Relaxed structures: amorphous Nd0.9Zr0.1O1.13N0.28 on GaN

The learned potential PET-MAD made the insulator by melting and quenching. DFT then relaxed each cell, the stacks only partly.

A periodic stack with two interfaces, and hydrogen caps where the channel is cut (Ga120H18N133Nd37O53Zr4), relaxed in r2SCAN:
365
Lattice="9.5674 5.5237 0 -9.5674 5.5237 0 0 0 49.2818" pbc="T T T"
Ga 1.624 8.208 0.02
Ga 0.014 5.511 0.088
Ga 3.441 5.589 0.135
Ga 6.261 5.616 0.083
Ga 4.797 8.06 0.157
N 0.056 1.897 0.534
N -4.782 4.493 0.538
N 7.948 4.642 0.464
N -6.327 7.305 0.532
N 1.595 10.113 0.512
N -1.583 4.562 0.644
N 1.73 4.637 0.567
N -3.108 7.333 0.554
N -0.016 7.383 0.617
N -3.115 1.852 0.794
N 4.85 4.503 0.798
N 3.153 7.366 0.794
Ga 0.004 1.855 2.527
Ga -7.968 4.608 2.522
Ga -4.789 4.595 2.543
Ga 7.971 4.602 2.512
Ga -6.372 7.354 2.525
Ga -3.167 7.366 2.534
Ga -1.603 4.589 2.578
Ga 1.617 4.602 2.564
Ga -0.012 7.377 2.567
Ga -3.17 1.846 2.675
Ga 4.793 4.584 2.679
Ga 3.176 7.37 2.689
N 0 0 3.237
N -4.784 2.762 3.237
N -1.595 2.762 3.237
N 1.595 2.762 3.237
N 4.784 2.762 3.237
N -6.378 5.524 3.237
N -3.189 5.524 3.237
N 0 5.524 3.237
N 3.189 5.524 3.237
N 6.378 5.524 3.237
N -1.595 8.286 3.237
N 1.595 8.286 3.237
Ga 0 0 5.194
Ga -4.784 2.762 5.194
Ga -1.595 2.762 5.194
Ga 1.595 2.762 5.194
Ga 4.784 2.762 5.194
Ga -6.378 5.524 5.194
Ga -3.189 5.524 5.194
Ga 0 5.524 5.194
Ga 3.189 5.524 5.194
Ga 6.378 5.524 5.194
Ga -1.595 8.286 5.194
Ga 1.595 8.286 5.194
N -3.189 1.841 5.835
N 0 1.841 5.835
N 3.189 1.841 5.835
N -7.973 4.603 5.835
N -4.784 4.603 5.835
N -1.595 4.603 5.835
N 1.595 4.603 5.835
N 4.784 4.603 5.835
N 7.973 4.603 5.835
N -3.189 7.365 5.835
N 0 7.365 5.835
N 3.189 7.365 5.835
Ga -3.189 1.841 7.792
Ga 0 1.841 7.792
Ga 3.189 1.841 7.792
Ga -7.973 4.603 7.792
Ga -4.784 4.603 7.792
Ga -1.595 4.603 7.792
Ga 1.595 4.603 7.792
Ga 4.784 4.603 7.792
Ga 7.973 4.603 7.792
Ga -3.189 7.365 7.792
Ga 0 7.365 7.792
Ga 3.189 7.365 7.792
N 0 0 8.432
N -4.784 2.762 8.432
N -1.595 2.762 8.432
N 1.595 2.762 8.432
N 4.784 2.762 8.432
N -6.378 5.524 8.432
N -3.189 5.524 8.432
N 0 5.524 8.432
N 3.189 5.524 8.432
N 6.378 5.524 8.432
N -1.595 8.286 8.432
N 1.595 8.286 8.432
Ga 0 0 10.389
Ga -4.784 2.762 10.389
Ga -1.595 2.762 10.389
Ga 1.595 2.762 10.389
Ga 4.784 2.762 10.389
Ga -6.378 5.524 10.389
Ga -3.189 5.524 10.389
Ga 0 5.524 10.389
Ga 3.189 5.524 10.389
Ga 6.378 5.524 10.389
Ga -1.595 8.286 10.389
Ga 1.595 8.286 10.389
N -3.189 1.841 11.029
N 0 1.841 11.029
N 3.189 1.841 11.029
N -7.973 4.603 11.029
N -4.784 4.603 11.029
N -1.595 4.603 11.029
N 1.595 4.603 11.029
N 4.784 4.603 11.029
N 7.973 4.603 11.029
N -3.189 7.365 11.029
N 0 7.365 11.029
N 3.189 7.365 11.029
H -3.189 1.841 12.049
H 0 1.841 12.049
H 3.189 1.841 12.049
H -7.973 4.603 12.049
H -1.595 4.603 12.049
H 4.784 4.603 12.049
H -3.189 7.365 12.049
H 0 7.365 12.049
H 3.189 7.365 12.049
H -3.189 1.841 16.009
H 0 1.841 16.009
H 3.189 1.841 16.009
H -7.973 4.603 16.009
H -1.595 4.603 16.009
H 4.784 4.603 16.009
H -3.189 7.365 16.009
H 0 7.365 16.009
H 3.189 7.365 16.009
N -3.189 1.841 17.029
N 0 1.841 17.029
N 3.189 1.841 17.029
N -7.973 4.603 17.029
N -4.784 4.603 17.029
N -1.595 4.603 17.029
N 1.595 4.603 17.029
N 4.784 4.603 17.029
N 7.973 4.603 17.029
N -3.189 7.365 17.029
N 0 7.365 17.029
N 3.189 7.365 17.029
Ga 0 0 17.669
Ga -4.784 2.762 17.669
Ga -1.595 2.762 17.669
Ga 1.595 2.762 17.669
Ga 4.784 2.762 17.669
Ga -6.378 5.524 17.669
Ga -3.189 5.524 17.669
Ga 0 5.524 17.669
Ga 3.189 5.524 17.669
Ga 6.378 5.524 17.669
Ga -1.595 8.286 17.669
Ga 1.595 8.286 17.669
N 0 0 19.626
N -4.784 2.762 19.626
N -1.595 2.762 19.626
N 1.595 2.762 19.626
N 4.784 2.762 19.626
N -6.378 5.524 19.626
N -3.189 5.524 19.626
N 0 5.524 19.626
N 3.189 5.524 19.626
N 6.378 5.524 19.626
N -1.595 8.286 19.626
N 1.595 8.286 19.626
Ga -3.189 1.841 20.266
Ga 0 1.841 20.266
Ga 3.189 1.841 20.266
Ga -7.973 4.603 20.266
Ga -4.784 4.603 20.266
Ga -1.595 4.603 20.266
Ga 1.595 4.603 20.266
Ga 4.784 4.603 20.266
Ga 7.973 4.603 20.266
Ga -3.189 7.365 20.266
Ga 0 7.365 20.266
Ga 3.189 7.365 20.266
N -3.189 1.841 22.223
N 0 1.841 22.223
N 3.189 1.841 22.223
N -7.973 4.603 22.223
N -4.784 4.603 22.223
N -1.595 4.603 22.223
N 1.595 4.603 22.223
N 4.784 4.603 22.223
N 7.973 4.603 22.223
N -3.189 7.365 22.223
N 0 7.365 22.223
N 3.189 7.365 22.223
Ga 0 0 22.863
Ga -4.784 2.762 22.863
Ga -1.595 2.762 22.863
Ga 1.595 2.762 22.863
Ga 4.784 2.762 22.863
Ga -6.378 5.524 22.863
Ga -3.189 5.524 22.863
Ga 0 5.524 22.863
Ga 3.189 5.524 22.863
Ga 6.378 5.524 22.863
Ga -1.595 8.286 22.863
Ga 1.595 8.286 22.863
N 0 0 24.82
N -4.784 2.762 24.82
N -1.595 2.762 24.82
N 1.595 2.762 24.82
N 4.784 2.762 24.82
N -6.378 5.524 24.82
N -3.189 5.524 24.82
N 0 5.524 24.82
N 3.189 5.524 24.82
N 6.378 5.524 24.82
N -1.595 8.286 24.82
N 1.595 8.286 24.82
Ga 3.176 1.844 25.404
Ga -4.783 4.596 25.43
Ga -3.184 7.367 25.37
Ga -0.022 7.362 25.448
Ga -0.009 1.852 25.519
Ga -7.96 4.647 25.487
Ga -1.613 4.613 25.528
Ga 1.585 4.606 25.512
Ga 4.785 4.592 25.524
Ga 7.969 4.62 25.519
Ga 3.213 7.354 25.456
Ga 6.376 7.362 25.532
N -3.153 7.419 27.237
N 3.11 1.856 27.293
N -4.779 4.568 27.32
N -0.022 7.441 27.434
N 3.195 7.358 27.443
N -0.045 1.886 27.498
N 4.748 4.532 27.537
N 1.522 4.637 27.479
N -1.681 4.685 27.54
N 7.978 4.671 27.488
N 6.339 7.356 27.519
N -7.896 4.687 27.559
Ga 1.611 8.331 27.747
Ga -4.806 8.092 27.937
Ga -3.361 5.69 28.04
Ga -1.673 8.34 28.045
Ga -4.807 2.817 28.14
Ga 1.601 2.765 28.081
Ga -6.153 5.652 28.123
Ga 0.01 0.049 28.208
Ga -1.649 2.814 28.173
Ga 3.144 5.507 28.166
Ga 6.33 5.505 28.239
Ga -0.063 5.612 28.165
N -4.729 6.516 29.382
O -2.137 8.179 29.8
O 1.974 2.662 29.888
O -4.988 3.19 29.949
O -1.76 2.903 30.049
O 3.004 5.645 29.974
O -0.108 5.888 29.986
O 0.113 0.084 30.057
O 6.224 5.393 30.088
Nd 5.296 3.17 30.953
Nd -3.193 4.205 31.159
Nd 1.178 4.387 31.159
Nd 7.945 6.334 31.342
Nd -7.571 6.457 31.535
Nd -0.802 7.684 31.506
Nd 3.491 7.261 31.564
O 1.455 8.36 32.131
O 0.386 2.385 32.327
O -5.768 7.573 32.356
O -3.799 2.496 32.486
O -1.598 5.718 32.511
O -2.694 8.815 32.456
O 2.597 5.385 32.592
O 8.778 5.404 33.315
O -7.596 5.807 33.969
Nd 1.297 9.06 34.298
Nd 0.179 1.805 34.498
Nd 7.071 4.322 34.525
Zr -1.527 5.924 34.534
Nd -5.824 7.231 34.73
Nd -4.008 2.773 34.792
Nd 2.688 5.215 34.783
O 4.729 4.087 34.974
N 3.181 7.769 35.012
N -3.212 4.932 35.139
O 0.14 4.973 35.062
N -1.045 7.969 35.062
O -2.166 1.336 35.361
N 2.031 2.944 35.737
O -4.863 6.976 36.93
O 6.954 4.174 37.07
Zr -1.109 8.218 37.25
Nd 0.611 4.382 37.265
Nd 4.466 3.658 37.362
O 0.787 8.835 37.426
Nd -3.55 5.283 37.514
Nd 2.951 7.737 37.473
O -1.379 6.188 37.626
Nd 7.242 6.727 37.597
O -4.193 2.783 37.69
N 2.745 5.466 37.743
O -0.778 2.767 38.068
O 8.553 5.693 39.21
O -1.284 8.372 39.368
O 4.479 3.692 39.685
O 2.874 7.971 39.879
Nd 0.655 9.74 39.878
N -3.688 5.357 40.134
Nd -0.264 2.19 40.251
Nd -4.399 3.121 40.303
Nd 2.901 5.465 40.327
O 0.482 4.614 40.403
Nd -1.572 6.302 40.386
Nd 6.871 4.491 40.612
O -7.928 6.324 40.804
O -2.403 2.1 40.958
Nd -5.563 7.487 41.158
O 5.03 5.84 41.6
O -3.256 7.988 41.796
N -0.613 9.881 41.88
O 3.008 3.754 42.221
O -4.64 3.383 42.535
O -1.241 6.093 42.713
O 2.416 6.219 42.821
Nd 0.614 4.487 42.914
Nd -8.506 5.805 43.045
Nd -3.661 5.494 43.102
Nd -2.814 1.84 43.25
Zr 4.212 5.137 43.404
O -5.964 6.176 43.426
Nd -1.689 8.538 43.491
N -0.226 2.129 43.557
Nd 3.044 8.21 43.609
O 6.385 4.885 43.94
O 0.867 9.281 44.59
O -2.813 3.95 44.664
N 4.537 6.896 44.717
O -3.354 7.076 44.805
O 0.464 4.848 45.12
O 3.804 4.086 45.174
Nd -5.454 7.193 45.879
Nd -0.131 2.53 46.069
Nd -1.608 6.001 46.069
Nd 5.748 4.9 46.267
Nd -4.013 3.262 46.49
Nd 2.084 5.327 46.57
Zr 0.54 9.3 46.575
N -1.217 8.395 47.026
O -6.172 5.397 47.183
O 0.195 0.131 47.257
N -2.042 2.512 47.304
O 1.834 3.032 47.267
O -3.264 5.359 47.391
O 1.806 7.944 47.422
O 5.027 3.077 47.461
O 0.023 5.372 47.569
N 4.805 6.365 48.007
Ga -6.339 5.455 49.032
Ga -1.553 8.295 48.985
Ga 1.698 2.79 49.145
Ga 0.01 0.073 49.155
Ga -1.631 2.741 49.152
Ga -3.17 5.469 49.239
Ga -4.708 8.267 49.27

A periodic stack with two interfaces, and hydrogen caps where the channel is cut (Ga120H18N133Nd37O53Zr4), relaxed in r2SCAN:
365
Lattice="9.5674 5.5237 0 -9.5674 5.5237 0 0 0 49.305" pbc="T T T"
Ga 1.57 2.482 0.094
Ga -1.302 8.382 0.074
Ga 1.465 8.361 0.083
Ga -1.654 2.776 0.33
N -4.849 4.656 0.44
N 1.575 4.456 0.547
N -3.148 7.517 0.454
N -1.687 4.638 0.595
N 4.731 4.706 0.609
N 3.123 7.422 0.559
N 6.295 7.373 0.562
N -0.109 1.784 0.68
N 8.045 4.676 0.668
N 0.042 7.182 0.723
N -6.294 7.395 0.745
N -7.927 4.62 0.753
Ga -4.799 4.614 2.482
Ga 1.592 4.585 2.538
Ga -3.185 7.394 2.499
Ga 3.182 7.378 2.542
Ga -0.005 1.818 2.626
Ga -7.969 4.613 2.636
Ga -1.604 4.639 2.582
Ga 4.771 4.611 2.56
Ga 7.99 4.62 2.588
Ga 0.006 7.337 2.631
Ga -6.356 7.365 2.642
Ga 6.343 7.356 2.583
N 0 0 3.237
N -4.784 2.762 3.237
N -1.595 2.762 3.237
N 1.595 2.762 3.237
N 4.784 2.762 3.237
N -6.378 5.524 3.237
N -3.189 5.524 3.237
N 0 5.524 3.237
N 3.189 5.524 3.237
N 6.378 5.524 3.237
N -1.595 8.286 3.237
N 1.595 8.286 3.237
Ga 0 0 5.194
Ga -4.784 2.762 5.194
Ga -1.595 2.762 5.194
Ga 1.595 2.762 5.194
Ga 4.784 2.762 5.194
Ga -6.378 5.524 5.194
Ga -3.189 5.524 5.194
Ga 0 5.524 5.194
Ga 3.189 5.524 5.194
Ga 6.378 5.524 5.194
Ga -1.595 8.286 5.194
Ga 1.595 8.286 5.194
N -3.189 1.841 5.835
N 0 1.841 5.835
N 3.189 1.841 5.835
N -7.973 4.603 5.835
N -4.784 4.603 5.835
N -1.595 4.603 5.835
N 1.595 4.603 5.835
N 4.784 4.603 5.835
N 7.973 4.603 5.835
N -3.189 7.365 5.835
N 0 7.365 5.835
N 3.189 7.365 5.835
Ga -3.189 1.841 7.792
Ga 0 1.841 7.792
Ga 3.189 1.841 7.792
Ga -7.973 4.603 7.792
Ga -4.784 4.603 7.792
Ga -1.595 4.603 7.792
Ga 1.595 4.603 7.792
Ga 4.784 4.603 7.792
Ga 7.973 4.603 7.792
Ga -3.189 7.365 7.792
Ga 0 7.365 7.792
Ga 3.189 7.365 7.792
N 0 0 8.432
N -4.784 2.762 8.432
N -1.595 2.762 8.432
N 1.595 2.762 8.432
N 4.784 2.762 8.432
N -6.378 5.524 8.432
N -3.189 5.524 8.432
N 0 5.524 8.432
N 3.189 5.524 8.432
N 6.378 5.524 8.432
N -1.595 8.286 8.432
N 1.595 8.286 8.432
Ga 0 0 10.389
Ga -4.784 2.762 10.389
Ga -1.595 2.762 10.389
Ga 1.595 2.762 10.389
Ga 4.784 2.762 10.389
Ga -6.378 5.524 10.389
Ga -3.189 5.524 10.389
Ga 0 5.524 10.389
Ga 3.189 5.524 10.389
Ga 6.378 5.524 10.389
Ga -1.595 8.286 10.389
Ga 1.595 8.286 10.389
N -3.189 1.841 11.029
N 0 1.841 11.029
N 3.189 1.841 11.029
N -7.973 4.603 11.029
N -4.784 4.603 11.029
N -1.595 4.603 11.029
N 1.595 4.603 11.029
N 4.784 4.603 11.029
N 7.973 4.603 11.029
N -3.189 7.365 11.029
N 0 7.365 11.029
N 3.189 7.365 11.029
H -3.189 1.841 12.049
H 0 1.841 12.049
H 3.189 1.841 12.049
H -7.973 4.603 12.049
H -1.595 4.603 12.049
H 4.784 4.603 12.049
H -3.189 7.365 12.049
H 0 7.365 12.049
H 3.189 7.365 12.049
H -3.189 1.841 16.009
H 0 1.841 16.009
H 3.189 1.841 16.009
H -7.973 4.603 16.009
H -1.595 4.603 16.009
H 4.784 4.603 16.009
H -3.189 7.365 16.009
H 0 7.365 16.009
H 3.189 7.365 16.009
N -3.189 1.841 17.029
N 0 1.841 17.029
N 3.189 1.841 17.029
N -7.973 4.603 17.029
N -4.784 4.603 17.029
N -1.595 4.603 17.029
N 1.595 4.603 17.029
N 4.784 4.603 17.029
N 7.973 4.603 17.029
N -3.189 7.365 17.029
N 0 7.365 17.029
N 3.189 7.365 17.029
Ga 0 0 17.669
Ga -4.784 2.762 17.669
Ga -1.595 2.762 17.669
Ga 1.595 2.762 17.669
Ga 4.784 2.762 17.669
Ga -6.378 5.524 17.669
Ga -3.189 5.524 17.669
Ga 0 5.524 17.669
Ga 3.189 5.524 17.669
Ga 6.378 5.524 17.669
Ga -1.595 8.286 17.669
Ga 1.595 8.286 17.669
N 0 0 19.626
N -4.784 2.762 19.626
N -1.595 2.762 19.626
N 1.595 2.762 19.626
N 4.784 2.762 19.626
N -6.378 5.524 19.626
N -3.189 5.524 19.626
N 0 5.524 19.626
N 3.189 5.524 19.626
N 6.378 5.524 19.626
N -1.595 8.286 19.626
N 1.595 8.286 19.626
Ga -3.189 1.841 20.266
Ga 0 1.841 20.266
Ga 3.189 1.841 20.266
Ga -7.973 4.603 20.266
Ga -4.784 4.603 20.266
Ga -1.595 4.603 20.266
Ga 1.595 4.603 20.266
Ga 4.784 4.603 20.266
Ga 7.973 4.603 20.266
Ga -3.189 7.365 20.266
Ga 0 7.365 20.266
Ga 3.189 7.365 20.266
N -3.189 1.841 22.223
N 0 1.841 22.223
N 3.189 1.841 22.223
N -7.973 4.603 22.223
N -4.784 4.603 22.223
N -1.595 4.603 22.223
N 1.595 4.603 22.223
N 4.784 4.603 22.223
N 7.973 4.603 22.223
N -3.189 7.365 22.223
N 0 7.365 22.223
N 3.189 7.365 22.223
Ga 0 0 22.863
Ga -4.784 2.762 22.863
Ga -1.595 2.762 22.863
Ga 1.595 2.762 22.863
Ga 4.784 2.762 22.863
Ga -6.378 5.524 22.863
Ga -3.189 5.524 22.863
Ga 0 5.524 22.863
Ga 3.189 5.524 22.863
Ga 6.378 5.524 22.863
Ga -1.595 8.286 22.863
Ga 1.595 8.286 22.863
N 0 0 24.82
N -4.784 2.762 24.82
N -1.595 2.762 24.82
N 1.595 2.762 24.82
N 4.784 2.762 24.82
N -6.378 5.524 24.82
N -3.189 5.524 24.82
N 0 5.524 24.82
N 3.189 5.524 24.82
N 6.378 5.524 24.82
N -1.595 8.286 24.82
N 1.595 8.286 24.82
Ga 0.024 1.842 25.407
Ga -0.007 7.347 25.432
Ga 6.381 7.358 25.363
Ga -1.589 10.106 25.421
Ga -7.974 4.621 25.483
Ga -4.781 4.643 25.454
Ga -1.591 4.589 25.514
Ga 1.598 4.594 25.525
Ga 4.798 4.602 25.549
Ga 3.141 7.353 25.469
Ga 3.196 1.86 25.551
Ga -3.166 7.375 25.582
N 0.075 1.846 27.294
N 0.022 7.229 27.312
N 6.284 7.367 27.287
N -1.574 10.037 27.32
N -7.997 4.697 27.433
N 3.252 1.892 27.547
N -1.587 4.459 27.507
N -4.776 4.647 27.451
N 1.66 4.578 27.499
N 3.077 7.419 27.507
N 4.877 4.644 27.586
N -3.079 7.348 27.649
Ga 4.717 8.31 27.666
Ga -1.594 2.505 27.945
Ga 6.579 5.592 28.044
Ga 9.444 5.58 28.013
Ga 0.015 5.449 28.101
Ga 1.367 8.414 28.093
Ga 1.57 2.737 28.191
Ga -3.129 5.449 28.238
Ga 3.223 5.541 28.202
Ga -6.392 5.558 28.159
Ga -1.331 8.295 28.195
Ga -4.695 8.305 28.318
N -1.637 0.969 29.344
N 0.105 8.727 29.627
O 1.148 2.515 29.991
O -0.077 5.421 29.951
O -6.326 5.456 29.978
O 3.324 5.826 30.025
O -3.092 5.13 30.067
O 4.936 2.863 30.206
Nd -1.161 3.525 30.834
Nd 1.437 6.929 30.93
Nd 9.218 5.368 31.185
Nd 5.463 5.554 31.196
Nd 2.939 1.877 31.435
Nd -4.991 4.267 31.424
Nd -2.849 7.318 31.528
O -3.537 2.353 31.651
O 2.811 8.442 31.927
N -2.206 9.724 31.903
O -0.875 1.852 32.449
O -4.703 6.289 32.516
O -8.047 5.745 32.765
N -1.822 4.424 32.973
O 0.754 6.707 33.15
O 5.025 5.441 33.312
O 2.544 3.038 33.361
Zr -2.752 2.6 33.518
O -2.332 7.336 33.84
Nd 1.55 8.991 33.797
Nd 0.712 1.908 34.243
Nd 7.115 4.324 34.17
Zr -0.737 5.593 34.188
Nd 2.881 5.169 34.279
O -4.307 3.487 34.577
O -2.021 1.311 34.902
Nd -3.916 5.936 34.881
O -0.323 9.625 34.91
O 0.673 4.365 35.033
O 2.078 8.015 35.718
O -1.919 5.368 35.783
N 3.808 5.263 36.337
Nd 4.263 7.772 36.529
O 0.822 1.654 36.597
O -3.935 6.969 36.963
Nd 0.054 8.41 36.964
Nd -1.517 1.317 37.205
Nd 1.176 3.953 37.426
Nd 5.145 3.688 37.496
O 7.518 4.486 37.557
O -6.077 4.018 37.948
O 0.056 6.297 37.974
Nd -2.099 5.529 38.106
O -3.57 2.235 38.211
O -0.933 3.496 38.193
N 3.054 3.01 38.733
Nd -7.625 5.764 38.654
O 0.623 9.265 38.899
O -0.382 0.832 39.3
Nd -5.058 3.313 39.839
O -1.988 7.372 39.808
O 5.484 4.005 39.859
Nd -1.582 9.986 39.953
Zr 3.289 4.498 40.135
Nd -1.547 2.547 40.314
O -3.076 4.606 40.277
O 3.67 6.57 40.301
Nd 0.346 7.074 40.374
Nd -4.311 7.269 40.373
O 1.321 4.857 40.506
O -6.31 5.444 40.576
N 7.053 6.387 41.74
O 0.145 9.108 41.706
O 3.541 3.731 41.991
O -0.812 3.273 42.347
Nd 4.891 6.337 42.38
O 4.134 8.621 42.433
Nd -7.251 4.425 42.539
Nd -2.322 5.224 42.494
O -3.576 7.279 42.52
N -0.307 6.239 42.578
Nd 1.096 4.412 42.819
Nd -1.378 8.564 43.468
Nd -1.565 1.656 43.884
Nd 4.199 2.556 43.868
O -6.41 5.949 44.17
O -0.51 10.644 44.341
O 5.565 7.025 44.525
O -2.606 4.146 44.583
O 2.93 4.468 44.733
O 5.958 3.701 44.805
O 0.66 2.369 44.945
O 2.228 8.937 45.044
Nd -4.884 3.564 45.165
N -1.191 7.251 45.444
Nd -8.28 5.642 45.64
Zr -1.698 5.358 46.06
Nd 4.747 5.599 46.194
Nd 1.005 7.406 46.36
Nd 1.814 3.617 46.563
Nd -2.869 8.376 46.755
N -0.025 5.052 47.243
N -3.224 5.901 47.197
O 4.7 8.056 47.215
O 4.306 3.168 47.367
O 2.759 5.782 47.403
O 6.553 5.146 47.494
N 1.637 1.06 47.921
N 0.147 9.002 47.923
Ga -0.025 5.376 49.139
Ga -3.255 5.629 49.062
Ga 4.707 8.306 49.062
Ga 0.168 10.943 49.07
Ga 4.674 2.893 49.208
Ga 3.087 5.574 49.239
Ga -6.521 5.658 49.241
Ga 6.422 5.49 49.294
